Relaxed structures from a DFT study of an N vacancy near the interface of Si3N4 on the polar faces of GaN

They can include metastable forms and reference structures, such as a clean host or a free molecule. Learned potentials proposed many of the starting structures, and made any amorphous part.

A periodic cell (Ga150H42N291Si100, charge +3), relaxed in HSE06:
583
Lattice="11.0371 11.4701 0 -11.9201 11.4701 0 -0.2932 -0.2245 23.9293" pbc="T T T"
H -4.227 10.303 0.026
H 7.285 10.271 0.024
N 9.719 12.696 0.442
N 0.028 6.627 0.536
N -1.766 12.701 0.453
N -0.421 18.102 0.556
N -2.301 4.4 0.677
N -2.741 15.878 0.694
N 0.76 3.564 0.834
N 2.166 8.858 0.833
N -0.941 9.636 0.789
N -7.176 11.086 0.779
N 4.299 11.098 0.757
N -4.928 13.437 0.822
N 6.553 13.435 0.808
N -8.082 14.181 0.841
N 3.397 14.188 0.831
N 0.313 15.035 0.846
N -5.791 16.452 0.769
N 5.686 16.452 0.754
N 1.723 20.327 0.849
N -1.381 21.104 0.805
N 3.057 5.776 0.886
N -3.173 7.357 0.928
N -6.214 8.078 0.902
N 5.268 8.081 0.905
N -10.233 11.9 0.868
N 1.242 11.904 0.857
N 2.609 17.248 0.889
N -3.615 18.828 0.945
N -4.062 10.402 1.015
N 7.422 10.398 1.014
Ga 8.297 13.968 1.249
Ga -1.344 7.84 1.349
Ga -2.249 10.968 1.325
Ga 9.234 10.972 1.329
Ga -3.185 13.969 1.262
Ga 0.404 1.68 1.361
Ga -0.531 4.873 1.41
Ga 4.751 6.264 1.423
Ga 1.78 7.03 1.364
Ga 0.84 10.182 1.39
Ga 6.089 11.738 1.434
Ga 2.932 12.375 1.449
Ga -0.041 13.147 1.367
Ga -6.231 14.643 1.416
Ga 5.251 14.643 1.405
Ga -0.974 16.345 1.429
Ga 4.31 17.733 1.415
Ga 1.338 18.501 1.377
Ga -1.789 19.313 1.372
Ga 0.4 21.653 1.407
Ga 2.581 4.082 1.467
Ga -3.633 5.562 1.45
Ga -7.56 9.337 1.5
Ga 3.916 9.344 1.484
Ga -5.39 11.74 1.453
Ga -8.543 12.37 1.46
Ga 2.139 15.553 1.468
Ga -4.079 17.032 1.47
Ga -4.479 8.613 1.564
Ga 6.998 8.614 1.576
N 0.357 1.743 3.341
N -0.509 4.832 3.333
N -1.369 7.846 3.312
N -2.256 10.938 3.303
N 9.224 10.937 3.312
N -0.085 13.212 3.343
N -3.12 13.977 3.28
N 8.36 13.974 3.268
N -1.813 19.318 3.336
N 2.573 4 3.412
N -3.6 5.549 3.373
N 4.82 6.317 3.395
N 1.694 7.089 3.352
N -7.565 9.366 3.42
N 3.914 9.366 3.407
N 0.817 10.122 3.364
N -5.383 11.667 3.408
N 6.095 11.663 3.394
N -8.44 12.419 3.412
N 3.038 12.418 3.401
N -6.263 14.733 3.378
N 5.217 14.731 3.365
N 2.131 15.47 3.411
N -0.951 16.305 3.351
N -4.042 17.021 3.395
N 4.378 17.787 3.386
N 1.251 18.561 3.366
N 0.374 21.594 3.382
N -4.472 8.613 3.468
N 7.007 8.611 3.482
Ga 6.575 13.465 3.946
Ga 0.805 3.512 3.995
Ga -2.264 4.268 3.975
Ga 3.025 5.806 3.978
Ga -0.049 6.6 4.011
Ga -3.122 7.333 4.011
Ga 2.125 8.86 4.015
Ga -0.945 9.645 3.973
Ga -4.019 10.427 4.008
Ga 7.457 10.431 4.007
Ga 4.349 11.157 4.048
Ga -10.233 11.927 3.985
Ga 1.245 11.919 3.978
Ga -1.826 12.705 3.993
Ga 9.654 12.711 3.991
Ga -4.905 13.467 3.959
Ga -8.015 14.206 4.031
Ga 3.466 14.202 4.021
Ga 0.366 14.977 3.996
Ga -2.707 15.737 3.988
Ga -5.816 16.5 4.027
Ga 5.667 16.5 4.013
Ga 2.589 17.275 3.975
Ga -0.489 18.072 4.026
Ga -3.567 18.804 4.032
Ga 1.688 20.334 4.025
Ga -1.386 21.119 3.989
Ga -6.243 8.084 4.057
Ga 5.227 8.084 4.059
Ga -7.129 11.159 4.06
N -2.256 4.274 5.93
N 3.03 5.803 5.95
N -0.944 9.645 5.936
N -4.902 13.46 5.939
N 6.575 13.455 5.926
N -2.695 15.745 5.947
N 2.591 17.275 5.948
N -1.377 1.224 5.961
N 0.817 3.51 5.956
N -5.353 5.031 5.957
N -0.059 6.58 5.961
N -3.127 7.342 5.955
N -6.242 8.096 5.994
N 5.232 8.093 6
N -9.337 8.878 5.98
N 2.137 8.871 5.968
N -4.017 10.415 5.962
N 7.46 10.415 5.966
N -7.125 11.163 6.007
N 4.352 11.156 5.997
N -10.223 11.931 5.966
N 1.255 11.924 5.955
N -1.821 12.693 5.961
N -8.007 14.216 5.986
N 3.472 14.209 5.974
N 0.377 14.978 5.957
N -5.794 16.502 5.977
N -0.498 18.055 5.986
N -3.567 18.814 5.989
N -1.384 21.117 5.964
Ga 0.388 1.735 6.62
Ga -2.709 2.496 6.578
Ga 2.583 4.024 6.596
Ga -0.492 4.788 6.585
Ga -3.584 5.553 6.555
Ga -6.68 6.299 6.588
Ga 4.788 6.296 6.598
Ga 1.718 7.082 6.587
Ga -1.367 7.874 6.594
Ga -4.462 8.624 6.569
Ga 7.002 8.631 6.571
Ga -7.568 9.374 6.609
Ga 3.896 9.37 6.606
Ga 0.815 10.147 6.608
Ga -10.651 10.158 6.611
Ga -2.254 10.907 6.605
Ga 9.217 10.921 6.602
Ga -5.348 11.681 6.597
Ga 6.122 11.682 6.591
Ga -8.463 12.439 6.619
Ga 3.012 12.432 6.607
Ga -0.052 13.193 6.61
Ga -3.148 13.959 6.587
Ga -6.237 14.711 6.596
Ga 5.244 14.713 6.578
Ga 2.15 15.49 6.583
Ga -0.928 16.252 6.581
Ga -4.028 17.014 6.568
Ga 1.291 18.558 6.584
Ga -1.806 19.347 6.606
N -2.71 2.497 8.538
N -0.477 4.788 8.542
N -3.586 5.565 8.496
N -6.672 6.291 8.541
N 1.727 7.082 8.535
N -1.358 7.9 8.548
N -4.467 8.629 8.517
N 6.997 8.633 8.531
N 5.241 14.707 8.536
N 2.155 15.486 8.548
N -0.904 16.257 8.548
N -4.019 17.026 8.526
N 1.301 18.564 8.54
N 0.399 1.727 8.602
N 2.588 4.018 8.562
N 4.802 6.282 8.557
N -7.57 9.363 8.556
N 3.896 9.354 8.553
N 0.824 10.143 8.585
N -10.641 10.155 8.605
N -2.253 10.908 8.571
N 9.216 10.916 8.582
N -5.353 11.673 8.567
N 6.116 11.664 8.563
N -8.46 12.442 8.581
N 3.016 12.431 8.569
N -0.04 13.188 8.589
N -3.142 13.973 8.552
N -6.235 14.707 8.559
N -1.794 19.37 8.613
Ga -2.263 4.303 9.121
Ga -5.333 5.017 9.144
Ga -0.046 6.596 9.133
Ga -3.131 7.352 9.113
Ga -6.224 8.084 9.126
Ga 5.226 8.078 9.131
Ga -2.681 15.761 9.129
Ga -0.445 18.046 9.106
Ga -3.606 18.823 9.077
Ga -1.382 1.243 9.194
Ga 0.843 3.518 9.236
Ga 3.019 5.797 9.198
Ga -9.317 8.866 9.219
Ga 2.133 8.852 9.21
Ga -4.022 10.396 9.181
Ga 7.444 10.406 9.19
Ga 4.327 11.139 9.164
Ga -7.139 11.151 9.167
Ga -1.818 12.691 9.187
Ga -4.906 13.45 9.197
Ga 6.563 13.452 9.179
Ga -8.011 14.225 9.214
Ga 3.477 14.212 9.189
Ga 0.418 14.964 9.21
Ga -5.783 16.482 9.159
Ga 2.601 17.263 9.176
Ga -1.355 21.19 9.222
Ga -0.924 9.672 9.272
Ga -10.193 11.929 9.282
Ga 1.279 11.901 9.266
N -2.269 4.336 11.048
N -3.12 7.372 11.031
N -3.57 18.856 11.045
N -1.403 1.236 11.139
N -5.324 4.985 11.103
N -0.048 6.626 11.057
N -6.214 8.05 11.067
N 5.249 8.036 11.081
N -7.175 11.109 11.107
N 4.29 11.082 11.109
N -1.837 12.712 11.134
N -2.646 15.822 11.082
N -5.729 16.459 11.136
N 2.582 17.263 11.127
N -0.452 18.103 11.088
N 0.84 3.525 11.239
N 3.026 5.799 11.152
N -9.306 8.839 11.19
N 2.144 8.822 11.174
N -4.035 10.393 11.156
N 7.435 10.388 11.179
N -4.887 13.445 11.181
N 6.563 13.427 11.154
N -8.001 14.237 11.176
N 3.479 14.212 11.152
N 0.416 14.979 11.21
N -0.916 9.736 11.313
N -10.183 11.9 11.272
N 1.295 11.883 11.257
Ga -1.795 19.378 11.372
N -1.36 21.202 11.424
Ga -2.695 2.568 11.693
Ga -0.511 4.863 11.651
Ga -3.59 5.621 11.711
Ga 4.812 6.237 11.708
Ga -6.658 6.258 11.682
Ga -1.376 7.888 11.729
Ga -4.458 8.582 11.698
Ga 6.979 8.593 11.68
Ga -7.504 9.301 11.728
Ga 3.919 9.277 11.721
Ga -5.416 11.629 11.717
Ga 6.032 11.636 11.718
Ga -3.104 14.035 11.715
Ga -0.871 16.326 11.653
Ga -3.988 17.075 11.656
Ga 1.679 7.042 11.817
Ga -2.335 10.993 11.847
Ga 3.063 12.424 11.843
Ga -0.066 13.16 11.826
Ga -6.232 14.682 11.783
Ga 5.243 14.691 11.757
Ga 1.304 18.534 11.814
Ga 0.364 1.717 11.852
Ga 2.611 4.051 11.924
Ga 9.112 11.028 11.895
Ga -8.403 12.444 11.854
Ga 2.189 15.498 11.855
Ga -10.5 10.122 12.022
Ga 0.926 10.092 12.001
H 0.217 1.505 13.393
H 3.344 12.604 13.442
H -0.211 12.977 13.372
N -2.533 2.953 13.542
N -5.813 11.455 13.548
H -8.113 12.6 13.452
N -0.684 5.185 13.588
N -3.397 5.768 13.633
N -6.508 6.118 13.589
N 5.051 6.059 13.618
N -1.475 7.803 13.627
N 6.875 8.227 13.583
N -4.477 8.268 13.589
N 5.649 11.489 13.553
N -2.871 14.464 13.574
N -3.476 17.351 13.561
N 1.395 7.103 13.742
N 4.005 8.667 13.742
N -7.334 8.751 13.741
N -0.823 16.597 13.673
N 2.943 4.27 13.805
N 2.449 15.718 13.758
N 1.194 18.607 13.757
N -2.887 11.484 13.934
N 8.566 11.483 13.949
N -6.344 14.594 13.87
N 5.099 14.624 13.864
H -0.332 15.719 13.903
H -0.021 4.52 14.009
N -9.888 9.818 13.958
N 1.536 9.789 13.963
Si -2.324 4.569 14.077
H 4.216 9.6 14.123
H -7.055 9.689 14.072
H -5.379 14.828 14.123
H 6.062 14.886 14.101
Si -2.527 16.054 14.114
Si -3.066 7.406 14.151
Si -5.958 7.609 14.189
Si 5.369 7.599 14.209
Si -0.224 6.816 14.268
Si 4.063 16.128 14.309
Si -3.898 18.743 14.312
Si -7.381 16.079 14.373
H 0.452 2.645 14.461
Si 2.343 8.319 14.492
Si -8.96 8.431 14.476
H -2.154 10.98 14.48
H 9.303 11.005 14.511
Si -4.512 11.186 14.619
Si 6.94 11.237 14.63
Si -6.34 12.787 14.563
Si 5.115 12.818 14.572
H -0.012 13.916 14.561
Si -3.074 13.187 14.711
Si 8.38 13.219 14.724
Si 0.219 17.71 14.758
N 0.553 3.383 15.161
N -4.665 12.865 15.245
N 0.112 14.693 15.215
Si 1.729 15.207 15.199
Si 2.17 3.903 15.279
Si -10.563 10.589 15.26
Si 0.869 10.556 15.264
N 6.788 12.883 15.28
N 1.063 12.227 15.518
N -10.391 12.26 15.512
N -2.278 4.304 15.742
N -0.825 10.607 15.706
N -1.232 22.091 15.666
N 2.926 14.145 15.807
N -8.548 14.207 15.844
N -2.632 15.821 15.768
N -3.406 19.373 15.801
N -1.38 1.824 15.907
N -5.769 7.636 15.904
N 5.713 7.651 15.904
N -3.003 7.85 15.857
N -4.883 10.177 15.924
N 6.585 10.2 15.914
N -7.26 11.925 15.9
N 4.199 11.913 15.909
N -0.391 6.772 16.017
N -1.86 13.255 15.96
N 4.123 16.325 16.036
N -7.212 16.294 16.096
N 1.299 16.777 16.136
N -0.786 18.204 16.068
Si -0.863 3.449 16.175
N -8.654 8.009 16.159
N 2.817 8.026 16.171
Si -1.303 14.844 16.233
Si -0.097 0.794 16.272
Si -0.562 12.225 16.315
Si -8.892 12.646 16.283
Si 2.561 12.592 16.295
H -2.45 5.082 16.364
N 1.948 5.244 16.408
Si -4.427 8.589 16.437
Si 7.025 8.646 16.447
H -2.755 16.589 16.414
Si -1.674 7.564 16.904
Si -7.08 7.93 16.901
Si 4.381 7.913 16.918
N -10.174 9.994 16.889
N 1.285 9.997 16.901
Si -6.197 10.868 16.922
Si 5.255 10.872 16.924
Si -2.072 19.047 16.901
Si -7.386 14.8 16.991
Si 3.985 14.851 16.974
H -5.507 13.509 17.069
H 5.888 13.626 17.064
Si 2.872 16.945 17.08
Si 3.44 5.381 17.212
Si 0.489 5.738 17.162
Si -0.363 10.164 17.327
Si -0.053 17.129 17.289
Si -0.784 21.663 17.297
N -7.231 9.571 17.513
N 4.254 9.562 17.525
N -0.412 4.203 17.613
Si -8.954 9.145 17.621
Si 2.51 9.142 17.61
N -6.234 13.811 17.719
N 5.143 13.877 17.72
N -0.851 15.6 17.678
H -4.672 6.046 17.84
H -5.086 17.506 17.808
N -9.329 12.82 17.923
N 2.092 12.838 17.917
N -1.605 20.37 17.922
N -0.137 0.301 17.991
N -1.18 8.885 17.956
N -0.592 11.755 18.03
N -2.081 6.412 18.092
N 4.074 6.684 18.104
N -4.4 8.76 18.149
N 7.105 8.784 18.14
N 2.805 15.53 18.068
N -2.504 17.884 18.068
N 3.532 18.165 18.069
N 3.5 3.992 18.206
N -5.078 11.584 18.18
N 6.38 11.619 18.157
H -9.865 12.076 18.342
H 1.57 12.092 18.351
N 0.602 6.734 18.592
N 0.162 18.173 18.631
H 8.304 13.598 18.657
Si -3.553 5.979 18.798
H -3.228 13.58 18.778
Si -3.99 17.45 18.79
Si -4.12 10.347 18.886
Si 7.357 10.393 18.872
Si -9.242 14.188 18.944
Si 2.145 14.217 18.923
Si -1.421 3.882 19.049
N -1.825 2.198 19.104
Si 5.415 12.768 19.136
Si -1.882 15.312 19.132
Si -6.032 12.741 19.161
N -2.292 13.642 19.164
N -3.133 4.408 19.328
N -9.385 8.826 19.338
N 2.108 8.838 19.335
N -3.567 15.892 19.349
Si -1.105 0.684 19.416
Si -0.914 6.499 19.382
Si -1.371 17.973 19.418
N -2.512 10.646 19.514
N 8.976 10.674 19.472
Si -1.564 12.118 19.455
Si -1.823 20.769 19.632
Si -4.982 8.106 19.714
Si 6.497 8.136 19.715
Si -1.38 9.274 19.654
Si 4.276 6.27 19.834
Si 3.809 17.731 19.8
Si 1.598 7.256 19.945
N 4.502 11.417 19.919
N 1.311 3.022 19.971
N -6.948 11.385 19.95
N 0.809 14.493 19.989
Si 1.161 18.726 19.984
N -0.551 4.962 20.076
N -8.085 13.741 20.106
N 3.351 13.8 20.053
N -1.012 16.438 20.104
N 4.952 16.362 20.114
N -3.99 6.84 20.247
N -6.601 7.904 20.23
N -6.493 16.366 20.179
N -4.425 18.333 20.221
N 2.567 5.856 20.269
N -1.591 7.753 20.327
N 4.894 7.93 20.26
N -4.852 9.733 20.317
N 6.625 9.771 20.294
N 5.93 13.946 20.35
N 2.113 17.318 20.299
N -2.047 19.248 20.312
Si -4.377 4.031 20.426
N -5.519 13.945 20.366
N -9.784 11.782 20.498
N 1.679 11.796 20.492
Si -4.821 15.514 20.451
Si 1.124 4.647 20.616
N -0.029 9.877 20.588
Si -9.766 10.06 20.578
Si 1.713 10.064 20.573
Si 0.67 16.121 20.649
N -0.478 21.356 20.572
Si 4.432 14.844 20.741
Si -6.702 9.728 20.797
Si 4.762 9.752 20.788
Si -8.148 12.186 20.803
Si 3.308 12.233 20.765
Si -7.026 14.823 20.763
N -0.488 0.927 21.13
Si 1.131 1.595 21.055
H -0.392 10.673 21.125
Si 0.666 13.057 21.077
H -0.834 22.173 21.086
N -0.942 12.379 21.166
N 0.692 7.349 21.547
Si -2.797 7.351 21.475
H 0.15 8.211 21.5
Si -3.249 18.843 21.476
H -0.308 19.693 21.507
N 0.231 18.829 21.56
N -8.347 9.875 21.662
N 3.13 9.891 21.658
Si -4.226 10.073 21.919
Si 7.241 10.106 21.904
N 7.923 11.752 22.14
N -4.128 4.292 22.159
N -3.563 11.732 22.162
N -4.564 15.776 22.181
N 0.771 4.819 22.321
N -3.291 8.722 22.321
N 8.167 8.745 22.305
N 0.312 16.301 22.345
N -1.94 6.009 22.359
N -5.96 10.126 22.397
N 5.516 10.169 22.375
N 3.621 12.426 22.439
N -7.408 15.092 22.416
N 4.059 15.111 22.396
N -2.391 17.502 22.367
Si -1.674 1.251 22.506
N 1.673 2.29 22.54
N -1.361 3.021 22.52
H -5.994 6.108 22.539
H -4.368 12.272 22.497
H 7.123 12.301 22.471
N -7.85 12.396 22.474
Si -2.13 12.713 22.526
N 1.223 13.776 22.543
N -1.811 14.496 22.528
H 5.472 6.109 22.566
Si -0.173 6.223 22.645
Si -0.628 17.706 22.672
Si -2.517 4.383 22.832
Si 4.04 10.845 22.937
Si -2.961 15.862 22.851
Si 5.338 16.186 22.936
Si 0.376 3.343 23.043
Si -7.43 10.816 22.96
Si 2.976 13.882 23.042
Si -6.145 16.185 22.95
Si -8.497 13.863 23.051
Si -0.079 14.816 23.058
H 1.926 8.633 23.743
H -1.304 9.397 23.7
H -1.735 20.866 23.715
H -3.518 7.297 23.849
H -6.467 7.912 23.814
H 5.021 7.904 23.817
H 1.485 20.107 23.759
H -3.958 18.754 23.865
